Relaxed point defects in SiCd2O4 (Fd-3m)

Each is one defect in a periodic cell, named by the atoms that it adds and removes. Nearby atoms may have rearranged, and its site needn't be the most stable one. Unless it was free, the lattice is the bulk crystal's, which may come from another functional.

One interstitial H atom (Cd24HO48Si12, charge -1), loosely relaxed in r2SCAN:
85
Lattice="-8.6931 -4.3466 4.3466 -4.3466 4.3466 8.6931 -4.3466 8.6931 -4.3466" pbc="T T T"
Cd -4.508 6.177 -2.323
O -6.731 6.419 -2.302
Cd -6.399 8.702 -2.233
Cd -2.25 2.242 -0.064
O -6.472 4.185 -0.074
O -8.829 6.64 -0.127
O -4.588 2.207 -0.017
Cd -8.722 4.321 0.035
Cd -6.522 6.534 -0.042
O -10.965 4.501 0.116
O -4.194 6.375 0.052
O -6.617 8.847 0.099
Si -7.667 1.092 1.124
Si -11.908 5.48 1.067
Si -7.582 9.784 1.063
O -12.753 4.407 2.035
O -4.15 4.444 1.982
O -8.556 8.838 2.005
O -8.641 0.173 2.101
O -6.68 2.035 2.065
O -10.967 6.421 2.05
Cd -4.315 2.128 2.212
Cd -6.43 4.34 2.171
Cd -8.646 6.591 2.172
O -6.311 6.584 2.192
Cd -10.838 8.738 2.198
O -4.445 -0.145 2.332
O -1.998 2.29 2.268
H -11.415 3.382 2.3
O -8.665 4.366 2.394
O -10.664 2.751 2.465
Si -5.328 7.525 3.132
Si -5.431 -1.088 3.27
Si -9.586 3.523 3.444
O -6.239 8.47 4.047
O -8.958 11.115 4.073
O -6.386 -0.121 4.224
O -13.143 6.633 4.201
Cd -6.5 2.191 4.322
O -8.763 2.383 4.264
Cd -12.949 4.318 4.285
Cd -4.323 4.335 4.307
Cd -8.53 8.728 4.331
Cd -8.688 -0.007 4.361
O -10.957 0.153 4.402
O -10.601 4.418 4.367
O -8.574 -2.313 4.48
O -4.204 2.053 4.47
O -6.63 4.529 4.488
O -8.54 6.436 4.464
Cd -10.836 6.654 4.456
O -10.989 8.877 4.479
Si -11.927 1.086 5.367
Si -7.584 5.499 5.438
Si -11.995 9.769 5.436
O -10.971 2.034 6.333
O -8.533 4.549 6.415
O -15.367 6.414 6.386
O -6.631 6.473 6.373
O -12.941 8.802 6.378
Cd -6.639 8.844 6.404
Cd -8.702 2.207 6.523
O -13.078 4.146 6.525
Cd -13.145 6.452 6.548
O -6.465 2.381 6.564
Cd -10.841 4.334 6.605
O -4.532 4.323 6.569
O -8.802 -0.116 6.65
O -8.974 8.296 6.718
O -10.909 6.553 6.77
Si -5.521 3.375 7.506
Si -9.747 -1.102 7.594
Si -9.918 7.479 7.713
O -13.081 2.233 8.467
O -6.463 4.31 8.51
O -10.717 -0.162 8.551
Cd -10.85 2.127 8.68
Cd -8.735 4.314 8.746
O -8.588 2.037 8.813
Cd -15.367 6.452 8.759
O -11.07 4.441 8.892
O -12.983 6.394 8.878
Cd -13.064 2.256 10.812
Cd -10.904 0.007 10.888
O -10.745 2.318 10.997

One interstitial H atom (Cd52HO104Si26, charge +1), loosely relaxed in r2SCAN:
183
Lattice="13.0397 4.3466 0 4.3466 0 13.0397 0 -13.0397 4.3466" pbc="T T T"
Cd 6.511 2.166 0.003
Si 9.766 1.074 1.08
O 4.465 -4.212 2.044
O 6.372 -2.29 2.043
O 8.811 0.113 2.036
O 10.718 2.028 2.044
Cd 2.173 -4.332 2.17
Cd 8.678 -2.184 2.165
Cd 6.517 0.004 2.173
Cd 13.007 2.121 2.163
O 2.281 -2 2.306
O 10.985 -2.047 2.306
O 12.911 -0.15 2.289
O 4.185 -0.066 2.295
Si 7.584 -5.434 3.255
Si 11.948 -1.093 3.256
Si 3.241 -1.044 3.256
O 10.977 -8.84 4.198
O 8.532 -6.396 4.216
O 6.631 -4.475 4.215
O 4.2 -1.999 4.207
O 12.908 -2.047 4.211
O 2.295 -0.052 4.21
O 11.004 -0.127 4.215
O 8.568 2.304 4.21
O 4.172 -10.755 4.279
O 2.282 -8.852 4.262
Cd 8.675 -8.704 4.331
Cd 2.166 -6.521 4.33
Cd 10.812 -6.532 4.315
Cd 4.334 -4.328 4.345
Cd 13.027 -4.349 4.319
Cd 6.517 -2.176 4.34
Cd 8.706 -0.006 4.339
Cd 10.866 2.177 4.347
O 13.099 -6.692 4.413
O 6.372 -8.573 4.472
O 4.461 -6.65 4.48
O 2.039 -4.219 4.465
O 10.729 -4.227 4.478
O 8.82 -2.309 4.475
O 6.404 0.121 4.479
O 13.174 2.047 4.468
Si 0.952 -12.062 5.318
Si 5.426 -7.605 5.425
Si 9.775 -3.264 5.432
Si 5.472 1.082 5.445
Si 14.125 1.084 5.425
O 13.089 -8.635 6.328
O 1.769 -11.04 6.433
O 4.465 -8.573 6.389
O 6.377 -6.659 6.395
O 8.821 -4.222 6.394
O 2.052 -2.313 6.382
O 10.734 -2.311 6.394
O 13.167 0.134 6.385
O 4.46 0.16 6.376
Cd 4.355 -10.848 6.54
Cd 10.817 -8.714 6.506
Cd 2.19 -8.624 6.536
Cd 8.686 -6.518 6.511
Cd 6.515 -4.349 6.516
Cd 4.357 -2.155 6.509
Cd 13.033 -2.151 6.5
Cd 10.861 -0.002 6.519
Cd 15.18 4.293 6.55
O 8.549 -8.819 6.637
O 2.303 -6.364 6.641
O 11.006 -6.39 6.62
O 4.216 -4.456 6.645
O 12.924 -4.458 6.6
O 6.649 -2.044 6.64
O 8.568 -0.13 6.643
O 10.993 2.299 6.641
O 6.648 -10.735 6.651
H 14.073 -6.574 7.142
Si 7.608 -9.78 7.606
Si 3.262 -5.413 7.601
Si 11.961 -5.418 7.551
Si 7.611 -1.09 7.596
O 13.061 -6.398 8.374
O 6.648 -0.134 8.549
O 6.665 -8.812 8.57
O 4.22 -6.371 8.559
O 11.042 -4.506 8.564
O 8.569 -2.047 8.556
O 15.338 -0.127 8.564
O 12.907 2.302 8.553
Cd 13.053 -8.711 8.668
Cd 4.402 -8.632 8.676
Cd 6.541 -6.498 8.702
Cd 8.712 -4.345 8.687
Cd 10.875 -2.182 8.686
Cd 4.343 -0.004 8.686
Cd 13.036 -0.006 8.689
Cd 15.217 2.156 8.7
O 4.56 -10.962 8.813
O 2.07 -8.585 8.811
O 10.762 -8.548 8.807
O 8.837 -6.643 8.807
O 6.401 -4.213 8.816
O 4.479 -2.305 8.814
O 13.183 -2.327 8.807
O 10.737 0.125 8.824
Cd 2.373 -10.822 8.962
Si 9.791 -7.603 9.765
Si 5.434 -3.264 9.772
Si 14.133 -3.277 9.77
Si 9.779 1.081 9.781
O 8.837 -8.555 10.726
O 10.759 -6.639 10.712
O 13.188 -4.265 10.71
O 4.477 -4.227 10.724
O 6.39 -2.31 10.736
O 15.084 -2.329 10.734
O 8.815 0.126 10.736
O 10.727 2.038 10.748
O 6.414 -10.999 10.753
Cd 13.015 -6.545 10.832
Cd 6.512 -0.018 10.837
Cd 8.703 -10.861 10.863
Cd 6.525 -8.697 10.874
Cd 4.343 -6.532 10.868
Cd 10.868 -4.338 10.877
Cd 8.687 -2.181 10.856
Cd 15.21 -0.019 10.863
Cd 13.031 2.165 10.859
O 4.197 -8.85 10.986
O 12.897 -8.824 10.981
O 6.648 -6.398 10.993
O 8.567 -4.485 10.989
O 10.993 -2.053 10.983
O 4.211 -0.146 10.988
O 12.91 -0.143 10.986
O 15.331 2.281 10.989
O 15.314 -6.419 11.133
Si 11.944 -9.784 11.949
Si 7.609 -5.441 11.949
Si 11.955 -1.099 11.945
Si 16.286 3.243 11.939
Si 3.272 -9.769 12.006
O 4.245 -10.731 12.93
O 10.988 -8.824 12.902
O 8.567 -6.398 12.907
O 6.652 -4.486 12.908
O 15.36 -4.453 12.945
O 4.213 -2.056 12.896
O 12.907 -2.067 12.896
O 11.001 -0.141 12.904
Cd 8.691 -8.695 13.045
Cd 10.861 -6.518 13.039
Cd 4.347 -4.356 13.021
Cd 13.047 -4.367 13.033
Cd 6.513 -2.193 13.035
Cd 15.21 -2.166 13.049
Cd 8.709 -0.016 13.025
Cd 6.541 -10.869 13.06
O 6.38 0.124 13.15
O 8.83 -10.996 13.169
O 6.393 -8.565 13.167
O 15.076 -8.58 13.176
O 4.48 -6.654 13.159
O 13.151 -6.661 13.152
O 10.731 -4.214 13.171
O 8.81 -2.302 13.166
O 15.077 0.122 13.165
O 13.156 2.032 13.164
Si 5.434 -7.608 14.123
Si 14.106 -7.614 14.115
Si 9.77 -3.257 14.125
O 4.478 -8.563 15.081
O 13.148 -8.568 15.075
O 6.391 -6.65 15.081
O 15.059 -6.648 15.065
Cd 4.324 -10.871 15.186
Cd 10.849 -8.699 15.207
Cd 8.685 -6.525 15.214
Cd 15.198 -4.342 15.228
O 10.975 -6.393 15.339
O 12.891 -4.481 15.338
O 6.638 -10.755 15.365
O 8.542 -8.84 15.371
Si 7.586 -9.797 16.325
